Relaxed surfaces of Cu3SbSe4 (I-42m)

Miller indices refer to the conventional cell with roughly a = 5.7 Å, c = 11.3 Å. A slab's termination, or an adsorbate's site, needn't be the most stable one. Unless it was free, the lattice is the bulk crystal's, which may come from another functional.

A (102) slab (18 Cu, 6 Sb and 24 Se atoms), relaxed in r2SCAN:
48
Lattice="5.6646 0 0 0 15.9899 0 0 0 24.537" pbc="T T F"
Sb 0.254 3.954 7.073
Se 4.208 2.029 7.213
Se 4.22 5.896 7.236
Se 4.417 14.057 7.235
Se 4.285 9.916 7.276
Cu 5.355 0.086 7.796
Cu 5.265 7.861 7.897
Cu 5.193 12.01 7.851
Cu 3.014 13.989 9.101
Se 1.622 15.984 9.12
Cu 2.915 2.069 9.218
Cu 2.921 5.814 9.217
Se 1.389 12.189 9.243
Se 1.432 7.723 9.316
Sb 2.812 9.951 9.338
Se 1.447 3.947 9.417
Se 4.34 5.961 11.164
Cu 0.076 11.988 11.242
Se 4.168 13.83 11.244
Sb 0.044 15.947 11.228
Se 4.177 2.074 11.278
Cu 5.634 3.964 11.292
Cu 0.052 7.955 11.27
Se 4.409 9.974 11.426
Se 1.577 11.94 13.111
Cu 2.802 1.96 13.245
Se 1.345 3.85 13.259
Sb 2.877 5.967 13.309
Se 1.336 8.085 13.293
Cu 2.908 9.926 13.295
Cu 2.884 13.959 13.267
Se 1.507 15.953 13.373
Se 4.28 1.977 15.12
Sb 5.644 11.964 15.199
Se 4.264 14.192 15.221
Cu 0.089 0.11 15.32
Cu 0.083 3.855 15.319
Se 4.221 9.725 15.294
Se 4.454 5.93 15.417
Cu 0.182 7.925 15.436
Cu 2.433 14.053 16.64
Cu 2.523 5.839 16.741
Cu 2.36 9.904 16.686
Se 1.388 0.029 17.301
Se 1.376 3.895 17.324
Se 1.585 7.857 17.302
Se 1.453 11.999 17.26
Sb 3.086 1.97 17.464

A (110) slab (9 Cu, 3 Sb and 12 Se atoms), relaxed in r2SCAN with the first 8 atoms held:
24
Lattice="6.9192 0 0 -2.2818 6.5322 0 0 0 24.4192" pbc="T T F"
Sb 0 0 11.145
Se 0.002 2.608 11.145
Cu 2.319 3.266 11.145
Se 2.176 5.67 11.145
Se 3.548 2.393 13.023
Cu 3.46 0 13.148
Cu -1.141 3.266 13.148
Se -1.052 5.659 13.274
Sb 2.482 3.15 6.97
Se -0.027 2.487 7.111
Se 2.281 5.737 7.111
Cu 6.6 0.227 7.696
Se -1.005 5.626 9.034
Cu -1.124 3.227 9.085
Cu 1.221 6.529 9.085
Se 3.518 2.415 9.266
Se -0.123 2.304 15.101
Sb 2.314 3.27 15.15
Se 2.421 5.889 15.101
Cu -2.142 6.433 15.338
Cu 3.134 0.217 16.583
Cu 5.467 3.502 16.583
Se 3.5 2.428 17.234
Se -1.036 5.648 17.227

A (112) slab (12 Cu, 4 Sb and 16 Se atoms), relaxed in r2SCAN with the first 16 atoms held:
32
Lattice="6.9192 0 0 0 8.0109 0 0 0 24.9512" pbc="T T F"
Se 1.052 1.877 10.406
Se 4.743 4.005 10.416
Se 1.052 6.134 10.406
Se 4.598 0 10.621
Cu 2.282 0 11.279
Cu 5.741 2.003 11.279
Sb 2.282 4.005 11.279
Cu 5.741 6.008 11.279
Se 2.425 0 13.683
Se 5.653 2.128 13.672
Se 5.653 5.883 13.672
Se 2.279 4.005 13.887
Sb 6.882 0 14.545
Cu 3.423 2.003 14.545
Cu 6.882 4.005 14.545
Cu 3.423 6.008 14.545
Se 0.088 0 7.219
Se 3.377 2.1 7.187
Se 3.377 5.911 7.187
Se 6.908 4.005 7.362
Sb 4.574 0 8.007
Cu 1.094 2.047 7.983
Cu 4.659 4.005 7.976
Cu 1.094 5.964 7.983
Se 3.401 1.985 16.971
Se 6.869 4.005 16.973
Se 3.401 6.026 16.971
Cu 4.59 0 17.26
Se 6.91 0 17.274
Cu 1.107 2.028 17.273
Cu 1.107 5.983 17.273
Sb 4.554 4.005 18.166

A (111) slab (18 Cu, 6 Sb and 24 Se atoms), relaxed in r2SCAN with the first 19 atoms held:
48
Lattice="8.0109 0 0 -4.0055 11.9738 0 0 0 25.218" pbc="T T F"
Cu 0 6.657 10.529
Sb 4.005 6.657 10.529
Se 4.005 2.133 10.915
Se 0 2.049 11.151
Cu 2.003 3.328 11.472
Cu 6.008 3.328 11.472
Se -2.128 10.553 11.912
Se 2.128 10.553 11.912
Cu 0 0 12.416
Sb 4.005 0 12.416
Se 0 7.45 12.802
Se 4.005 7.366 13.039
Cu -2.003 8.645 13.36
Cu 2.003 8.645 13.36
Se 2.128 3.896 13.799
Se 5.883 3.896 13.799
Sb 0 5.317 14.303
Cu 4.005 5.317 14.303
Se 0 0.793 14.689
Se 0 3.243 7.191
Se 4.005 3.281 7.268
Cu 2.008 3.998 8.083
Cu 6.003 3.998 8.083
Se -1.877 11.821 8.195
Se 1.877 11.821 8.195
Cu 4.005 1.342 8.568
Sb 0 1.163 8.681
Se 4.005 8.743 9.092
Se 0 8.635 9.279
Cu -1.944 9.875 9.596
Cu 1.944 9.875 9.596
Se 1.856 5.237 10.039
Se 6.155 5.237 10.039
Se 4.005 0.815 14.92
Cu 1.978 2.042 15.337
Cu 6.033 2.042 15.337
Cu 0 10.556 15.58
Se -1.989 9.319 15.686
Se 1.989 9.319 15.686
Sb 4.005 10.857 16.456
Se 4.005 5.965 16.616
Cu -2.015 7.157 16.561
Cu 2.015 7.157 16.561
Se 0 6.014 16.881
Cu 0 3.711 17.471
Se 2.004 2.499 17.667
Se 6.007 2.499 17.667
Sb 4.005 3.985 18.366
